Relaxed crystal structures

Cs2GeTe3O12 (R-3m), relaxed in r2SCAN:
{"group": "R-3m", "cell": {"a": 7.201, "c": 17.028}, "sites": [["Cs", "6c", 0, 0, 0.3712], ["Ge", "3a", 0, 0, 0], ["Te", "9d", 0.5, 0, 0.5], ["O", "18h", 0.1274, 0.8726, 0.9398], ["O", "18h", 0.13, 0.87, 0.1938]]}

Cs2TiTe3O12 (R-3m), relaxed in r2SCAN:
{"group": "R-3m", "cell": {"a": 7.215, "c": 17.573}, "sites": [["Cs", "6c", 0, 0, 0.3705], ["Ti", "3a", 0, 0, 0], ["Te", "9d", 0.5, 0, 0.5], ["O", "18h", 0.1275, 0.8725, 0.9362], ["O", "18h", 0.1303, 0.8697, 0.192]]}

Rb2TiW3O12 (R-3m), relaxed in r2SCAN:
{"group": "R-3m", "cell": {"a": 7.265, "c": 17.613}, "sites": [["Rb", "6c", 0, 0, 0.3666], ["Ti", "3a", 0, 0, 0], ["W", "9d", 0.5, 0, 0.5], ["O", "18h", 0.125, 0.875, 0.9353], ["O", "18h", 0.1237, 0.8763, 0.1883]]}

Rb2HfW3O12 (R-3m), relaxed in r2SCAN:
{"group": "R-3m", "cell": {"a": 7.306, "c": 18.202}, "sites": [["Rb", "6c", 0, 0, 0.369], ["Hf", "3a", 0, 0, 0], ["W", "9d", 0.5, 0, 0.5], ["O", "18h", 0.1324, 0.8676, 0.9337], ["O", "18h", 0.123, 0.877, 0.1841]]}

K2GeTe3O12 (R-3m), relaxed in r2SCAN:
{"group": "R-3m", "cell": {"a": 7.138, "c": 16.848}, "sites": [["K", "6c", 0, 0, 0.3654], ["Ge", "3a", 0, 0, 0], ["Te", "9d", 0.5, 0, 0.5], ["O", "18h", 0.1288, 0.8712, 0.9409], ["O", "18h", 0.1317, 0.8683, 0.1953]]}

K2TiTe3O12 (R-3m), relaxed in r2SCAN:
{"group": "R-3m", "cell": {"a": 7.165, "c": 17.401}, "sites": [["K", "6c", 0, 0, 0.3663], ["Ti", "3a", 0, 0, 0], ["Te", "9d", 0.5, 0, 0.5], ["O", "18h", 0.129, 0.871, 0.9373], ["O", "18h", 0.1317, 0.8683, 0.193]]}

Rb2TiTe3O12 (R-3m), relaxed in r2SCAN:
{"group": "R-3m", "cell": {"a": 7.181, "c": 17.46}, "sites": [["Rb", "6c", 0, 0, 0.3692], ["Ti", "3a", 0, 0, 0], ["Te", "9d", 0.5, 0, 0.5], ["O", "18h", 0.1284, 0.8716, 0.9369], ["O", "18h", 0.1313, 0.8687, 0.1927]]}

Rb2GeTe3O12 (R-3m), relaxed in r2SCAN:
{"group": "R-3m", "cell": {"a": 7.159, "c": 16.908}, "sites": [["Rb", "6c", 0, 0, 0.369], ["Ge", "3a", 0, 0, 0], ["Te", "9d", 0.5, 0, 0.5], ["O", "18h", 0.1283, 0.8717, 0.9405], ["O", "18h", 0.1312, 0.8688, 0.1947]]}

Cs2TiW3O12 (R-3m), relaxed in r2SCAN:
{"group": "R-3m", "cell": {"a": 7.283, "c": 17.699}, "sites": [["Cs", "6c", 0, 0, 0.371], ["Ti", "3a", 0, 0, 0], ["W", "9d", 0.5, 0, 0.5], ["O", "18h", 0.1232, 0.8768, 0.188], ["O", "18h", 0.1242, 0.8758, 0.9347]]}

Cs2HfW3O12 (R-3m), relaxed in r2SCAN:
{"group": "R-3m", "cell": {"a": 7.322, "c": 18.294}, "sites": [["Cs", "6c", 0, 0, 0.3741], ["Hf", "3a", 0, 0, 0], ["W", "9d", 0.5, 0, 0.5], ["O", "18h", 0.1226, 0.8774, 0.1841], ["O", "18h", 0.1312, 0.8688, 0.933]]}
